Relaxed structures: Zn0.0625Cd0.9375Se/MgS0.1875Se0.8125 on InP(001)

Each layer is strained to the substrate's lattice, and an alloy is one quasirandom cell.

A superlattice of the two layers (Cd22Mg24S5Se43Zn2), relaxed in r2SCAN:
96
Lattice="8.3226 0 0 0 8.3226 0 0 0 36.704" pbc="T T T"
Zn 0.009 0.064 0.73
Cd 0.018 4.101 0.699
Cd 4.169 0.006 0.8
Cd 4.144 4.156 0.753
Se 1.961 0.022 2.249
Se 6.376 0.021 2.246
Se 6.256 4.156 2.32
Se 2.067 4.157 2.352
Cd 2.068 2.057 3.935
Cd 6.26 2.067 3.921
Cd 2.053 6.282 3.906
Cd 6.273 6.27 3.892
Se 4.167 2.079 5.532
Se 4.167 6.252 5.5
Se 8.321 2.086 5.56
Se 8.321 6.247 5.55
Cd 4.163 8.316 7.146
Cd 0 0.002 7.163
Cd 0.001 4.169 7.17
Cd 4.162 4.175 7.154
Se 2.083 0 8.769
Se 6.241 0.001 8.768
Se 2.077 4.165 8.793
Se 6.247 4.165 8.793
Cd 2.048 2.068 10.404
Cd 6.274 2.067 10.401
Cd 2.048 6.258 10.405
Cd 6.274 6.259 10.403
Se 4.162 2.088 11.971
Se 4.162 6.237 11.97
Se 8.32 1.973 12.083
Se 8.32 6.348 12.081
Cd 4.16 0.001 13.573
Cd 4.173 4.163 13.585
Cd 8.311 4.162 13.574
Zn 8.32 8.319 13.565
Se 1.967 8.318 15.051
Se 6.351 8.318 15.055
Se 2.08 4.166 15.175
Se 6.242 4.166 15.207
Cd 2.058 2.045 16.723
Cd 6.261 2.027 16.747
Cd 2.067 6.279 16.74
Cd 6.252 6.296 16.763
Se 4.15 2.045 18.341
Se 0.009 2.058 18.382
Se 0.009 6.265 18.39
Se 4.15 6.278 18.373
Mg 4.165 4.146 19.803
Mg 8.317 4.159 19.823
Mg 0.064 0.002 19.893
Mg 4.094 0.017 19.898
S 2.072 0.016 21.316
Se 6.247 0.017 21.31
Se 2.08 4.143 21.3
Se 6.241 4.142 21.323
Mg 2.078 6.299 22.697
Mg 2.018 2.022 22.759
Mg 6.305 2.065 22.839
Mg 6.243 6.253 22.776
S 0.026 2.055 24.226
Se 4.136 2.055 24.217
Se 0.025 6.264 24.227
Se 4.134 6.265 24.221
Mg 0.013 4.098 25.614
Mg 4.096 0.002 25.74
Mg 0.063 0.06 25.688
Mg 4.151 4.157 25.667
S 2.069 0.008 27.136
Se 6.251 0.006 27.131
Se 2.069 4.152 27.137
Se 6.255 4.152 27.128
Mg 2.079 6.302 28.548
Mg 2.087 2.019 28.561
Mg 6.234 2.073 28.632
Mg 6.239 6.246 28.621
Se 0.024 2.059 30.071
Se 4.136 2.068 30.099
Se 0.023 6.257 30.072
Se 4.134 6.251 30.1
Mg 0.017 4.157 31.529
Mg 4.095 0.006 31.621
Mg 4.144 4.152 31.595
Mg 0.063 8.32 31.583
S 2.06 0.009 33.02
Se 6.26 0.01 33.008
Se 6.277 4.139 33.048
Se 2.045 4.14 33.079
Mg 2.048 6.323 34.437
Mg 1.99 1.984 34.5
Mg 6.276 6.257 34.488
Mg 6.338 2.048 34.551
Se 4.15 2.064 35.863
Se 4.148 6.257 35.875
S 0.016 1.948 35.992
Se 0.015 6.363 36.001
